Relaxed crystal structures

MnN (F-43m), relaxed in r2SCAN+rVV10:
{"group": "F-43m", "cell": {"a": 4.428}, "sites": [["Mn", "4a", 0, 0, 0], ["N", "4c", 0.25, 0.25, 0.25]]}

FeN (F-43m), relaxed in r2SCAN+rVV10:
{"group": "F-43m", "cell": {"a": 4.428}, "sites": [["Fe", "4a", 0, 0, 0], ["N", "4c", 0.25, 0.25, 0.25]]}
